Relaxed crystal structures

LiSrGe2 (Pnma), relaxed in r2SCAN:
{"group": "Pnma", "cell": {"a": 7.156, "b": 4.456, "c": 11.554}, "sites": [["Li", "4c", 0.122, 0.25, 0.0608], ["Sr", "4c", 0.1361, 0.25, 0.3562], ["Ge", "4c", 0.0372, 0.25, 0.8387], ["Ge", "4c", 0.1931, 0.25, 0.6448]]}

SrCu2Ga (Fm-3m), relaxed in r2SCAN:
{"group": "Fm-3m", "cell": {"a": 6.705}, "sites": [["Sr", "4a", 0, 0, 0], ["Ga", "4b", 0.5, 0.5, 0.5], ["Cu", "8c", 0.25, 0.25, 0.25]]}
